Relaxed structures: P-3m1 Ta2C(0001) on R3m InSe(0001)

12 cells of Ta2C(0001) on 7 of InSe(0001), with [01-10] along [41-50]; the film is strained by −1.0% and −1.0% in the plane and +0.8% along its normal. The learned potential PET-MAD placed the film on the substrate, for up to three pairs of terminations. DFT then relaxed up to 6 Å on each side of the interface, with the rest of the substrate held and the rest of the film rigid, and the same atoms of each slab alone.

The interface (36 C, 42 In, 42 Se and 72 Ta atoms), relaxed in r2SCAN+rVV10:
192
Lattice="-2.011 10.4495 0 -8.044 -6.9663 0 0 0 50.4" pbc="T T F"
Se -8.039 -6.96 6.515
Se -6.028 -3.477 6.515
Se -8.039 0.006 6.515
Se -4.017 0.006 6.515
Se -6.028 3.489 6.515
Se -2.006 3.489 6.515
Se -4.017 6.972 6.515
In -8.039 -4.638 7.788
In -6.028 -1.155 7.788
In -2.006 -1.155 7.788
In -8.039 2.328 7.788
In -4.017 2.328 7.788
In -6.028 5.812 7.788
In -2.006 5.812 7.788
In -8.044 -4.644 10.584
In -6.033 -1.161 10.584
In -2.011 -1.161 10.584
In -8.044 2.322 10.584
In -4.022 2.322 10.584
In -6.033 5.805 10.584
In -2.011 5.805 10.584
Se -6.033 -3.483 11.854
Se -8.044 0 11.854
Se -4.022 0 11.854
Se 0 0 11.854
Se -6.033 3.483 11.854
Se -2.011 3.483 11.854
Se -4.022 6.966 11.854
Se -8.044 -4.644 14.959
Se -6.033 -1.161 14.959
Se -2.011 -1.161 14.959
Se -8.044 2.322 14.959
Se -4.022 2.322 14.959
Se -6.033 5.805 14.959
Se -2.011 5.805 14.959
In -8.044 -2.322 16.228
In -4.022 -2.322 16.228
In -6.033 1.161 16.228
In -2.011 1.161 16.228
In -8.044 4.644 16.228
In -4.022 4.644 16.228
In -2.011 8.127 16.228
In -8.044 -2.322 19.016
In -4.022 -2.322 19.016
In -6.033 1.161 19.016
In -2.011 1.161 19.016
In -8.044 4.644 19.016
In -4.022 4.644 19.016
In -2.011 8.127 19.016
Se -8.044 -4.644 20.287
Se -6.033 -1.161 20.287
Se -2.011 -1.161 20.287
Se -8.044 2.322 20.287
Se -4.022 2.322 20.287
Se -6.033 5.805 20.287
Se -2.011 5.805 20.287
Se -8.044 -2.322 23.391
Se -4.022 -2.322 23.391
Se -6.033 1.161 23.391
Se -2.011 1.161 23.391
Se -8.044 4.644 23.391
Se -4.022 4.644 23.391
Se -2.011 8.127 23.391
In -6.08 -3.496 24.71
In -8.043 0.03 24.737
In -4.052 -0.002 24.72
In -10.001 3.483 24.693
In -6.008 3.54 24.744
In -2.039 3.49 24.677
In -3.996 6.955 24.674
In -6.166 1.318 26.803
In -7.051 5.55 26.945
In -1.995 5.929 26.901
In -1.58 -0.264 26.988
In -3.128 2.169 27.141
In -3.192 -2.681 27.283
In -7.336 3.501 28.914
Se -8.183 0.33 29.421
Se -4.41 3.763 29.428
Se -3.533 6.937 29.42
Se -4.712 -0.428 29.497
Se -1.056 2.986 29.524
Se -2.365 10.03 29.47
Se -5.856 -3.594 29.551
Ta -8.642 2.298 31.343
Ta -7.659 -2.964 31.439
Ta -6.637 -0.019 31.425
Ta -4.629 5.742 31.385
Ta -1.615 6.396 31.386
Ta -3.607 8.679 31.389
Ta -4.645 -2.342 31.452
Ta -3.635 0.549 31.528
Ta -0.654 1.139 31.457
Ta -5.674 2.888 31.497
Ta -2.654 3.452 31.46
Ta -7.64 5.195 31.53
C -7.32 -4.659 32.7
C -6.301 -1.763 32.676
C -3.281 -1.163 32.695
C -8.35 0.557 32.673
C -5.304 1.138 32.72
C -2.291 1.736 32.738
C -7.331 3.439 32.742
C -4.338 4.039 32.731
C -1.31 4.637 32.664
C -6.311 6.348 32.697
C -3.297 6.942 32.671
C -2.279 9.824 32.69
Ta -7.991 -1.195 33.922
Ta -6.999 1.696 33.95
Ta -2.969 5.212 33.933
Ta -4.98 7.528 33.922
Ta -1.967 8.104 33.931
Ta -5.981 -3.494 33.965
Ta -4.977 -0.605 33.966
Ta -1.95 -0.019 33.963
Ta -3.972 2.302 33.976
Ta -0.954 2.9 33.952
Ta -9.01 4.039 33.95
Ta -5.99 4.626 33.982
Ta -7.66 -2.926 36.396
Ta -4.644 -2.345 36.396
Ta -6.655 -0.023 36.396
Ta -3.638 0.557 36.396
Ta -0.622 1.138 36.396
Ta -8.666 2.299 36.396
Ta -5.649 2.879 36.396
Ta -2.633 3.46 36.396
Ta -7.66 5.201 36.396
Ta -4.644 5.782 36.396
Ta -1.627 6.362 36.396
Ta -3.638 8.685 36.396
C -7.325 -4.668 37.662
C -6.319 -1.765 37.662
C -3.303 -1.185 37.662
C -8.33 0.557 37.662
C -5.314 1.137 37.662
C -2.297 1.718 37.662
C -7.325 3.46 37.662
C -4.308 4.04 37.662
C -1.292 4.621 37.662
C -6.319 6.362 37.662
C -3.303 6.943 37.662
C -2.297 9.845 37.662
Ta -5.984 -3.507 38.928
Ta -7.995 -1.185 38.928
Ta -4.978 -0.605 38.928
Ta -1.962 -0.024 38.928
Ta -6.989 1.717 38.928
Ta -3.973 2.298 38.928
Ta -0.956 2.878 38.928
Ta -9 4.039 38.928
Ta -5.984 4.62 38.928
Ta -2.967 5.2 38.928
Ta -4.978 7.522 38.928
Ta -1.962 8.103 38.928
Ta -7.657 -2.922 41.349
Ta -4.641 -2.341 41.349
Ta -6.652 -0.019 41.349
Ta -3.635 0.562 41.349
Ta -0.619 1.142 41.349
Ta -8.663 2.303 41.349
Ta -5.646 2.884 41.349
Ta -2.63 3.464 41.349
Ta -7.657 5.206 41.349
Ta -4.641 5.786 41.349
Ta -1.624 6.367 41.349
Ta -3.635 8.689 41.349
C -7.322 -4.663 42.616
C -6.316 -1.76 42.616
C -3.3 -1.18 42.616
C -8.327 0.562 42.616
C -5.311 1.142 42.616
C -2.294 1.723 42.616
C -7.322 3.464 42.616
C -4.305 4.045 42.616
C -1.289 4.625 42.616
C -6.316 6.367 42.616
C -3.3 6.947 42.616
C -2.294 9.85 42.616
Ta -5.984 -3.503 43.897
Ta -7.995 -1.181 43.897
Ta -4.979 -0.601 43.897
Ta -1.962 -0.02 43.897
Ta -6.99 1.721 43.897
Ta -3.973 2.302 43.897
Ta -0.957 2.882 43.897
Ta -9.001 4.043 43.897
Ta -5.984 4.624 43.897
Ta -2.968 5.204 43.897
Ta -4.979 7.527 43.897
Ta -1.962 8.107 43.897

The strained slab of P-3m1 Ta2C(0001) alone (36 C and 72 Ta atoms), relaxed in r2SCAN+rVV10:
108
Lattice="-2.011 10.4495 0 -8.044 -6.9663 0 0 0 25.6" pbc="T T F"
Ta -7.703 -2.914 6.585
Ta -4.687 -2.333 6.585
Ta -6.698 -0.011 6.585
Ta -3.681 0.569 6.585
Ta -0.665 1.15 6.585
Ta -8.709 2.311 6.585
Ta -5.692 2.891 6.585
Ta -2.676 3.472 6.585
Ta -7.703 5.213 6.585
Ta -4.687 5.794 6.585
Ta -1.67 6.375 6.585
Ta -3.681 8.697 6.585
C -7.367 -4.656 7.822
C -6.361 -1.753 7.822
C -3.345 -1.173 7.822
C -8.372 0.569 7.822
C -5.356 1.149 7.822
C -2.339 1.73 7.822
C -7.367 3.471 7.822
C -4.35 4.052 7.822
C -1.334 4.633 7.822
C -6.361 6.374 7.822
C -3.345 6.955 7.822
C -2.339 9.857 7.822
Ta -6.028 -3.494 9.075
Ta -8.039 -1.172 9.075
Ta -5.022 -0.592 9.075
Ta -2.006 -0.011 9.075
Ta -7.033 1.73 9.075
Ta -4.017 2.311 9.075
Ta -1 2.891 9.075
Ta -9.044 4.053 9.075
Ta -6.028 4.633 9.075
Ta -3.011 5.214 9.075
Ta -5.022 7.536 9.075
Ta -2.006 8.116 9.075
Ta -7.693 -2.917 11.534
Ta -4.677 -2.337 11.534
Ta -6.688 -0.015 11.534
Ta -3.671 0.566 11.534
Ta -0.655 1.147 11.534
Ta -8.699 2.308 11.534
Ta -5.682 2.888 11.534
Ta -2.666 3.469 11.534
Ta -7.693 5.21 11.534
Ta -4.677 5.791 11.534
Ta -1.66 6.371 11.534
Ta -3.671 8.693 11.534
C -7.358 -4.659 12.8
C -6.352 -1.756 12.8
C -3.336 -1.176 12.8
C -8.363 0.566 12.8
C -5.346 1.146 12.8
C -2.33 1.727 12.8
C -7.358 3.469 12.8
C -4.341 4.049 12.8
C -1.325 4.63 12.8
C -6.352 6.371 12.8
C -3.336 6.952 12.8
C -2.33 9.854 12.8
Ta -6.017 -3.499 14.066
Ta -8.028 -1.176 14.066
Ta -5.011 -0.596 14.066
Ta -1.995 -0.015 14.066
Ta -7.022 1.726 14.066
Ta -4.006 2.307 14.066
Ta -0.989 2.887 14.066
Ta -9.033 4.048 14.066
Ta -6.017 4.629 14.066
Ta -3 5.209 14.066
Ta -5.011 7.531 14.066
Ta -1.995 8.112 14.066
Ta -7.69 -2.913 16.486
Ta -4.673 -2.332 16.486
Ta -6.685 -0.01 16.486
Ta -3.668 0.57 16.486
Ta -0.651 1.151 16.486
Ta -8.695 2.312 16.486
Ta -5.679 2.893 16.486
Ta -2.663 3.473 16.486
Ta -7.69 5.215 16.486
Ta -4.673 5.795 16.486
Ta -1.657 6.376 16.486
Ta -3.668 8.698 16.486
C -7.355 -4.654 17.753
C -6.349 -1.752 17.753
C -3.333 -1.171 17.753
C -8.36 0.57 17.753
C -5.344 1.151 17.753
C -2.327 1.732 17.753
C -7.355 3.473 17.753
C -4.338 4.054 17.753
C -1.322 4.634 17.753
C -6.349 6.376 17.753
C -3.333 6.956 17.753
C -2.327 9.859 17.753
Ta -6.017 -3.495 19.035
Ta -8.028 -1.172 19.035
Ta -5.012 -0.592 19.035
Ta -1.995 -0.011 19.035
Ta -7.022 1.73 19.035
Ta -4.006 2.311 19.035
Ta -0.99 2.891 19.035
Ta -9.034 4.052 19.035
Ta -6.017 4.633 19.035
Ta -3.001 5.213 19.035
Ta -5.012 7.535 19.035
Ta -1.995 8.116 19.035
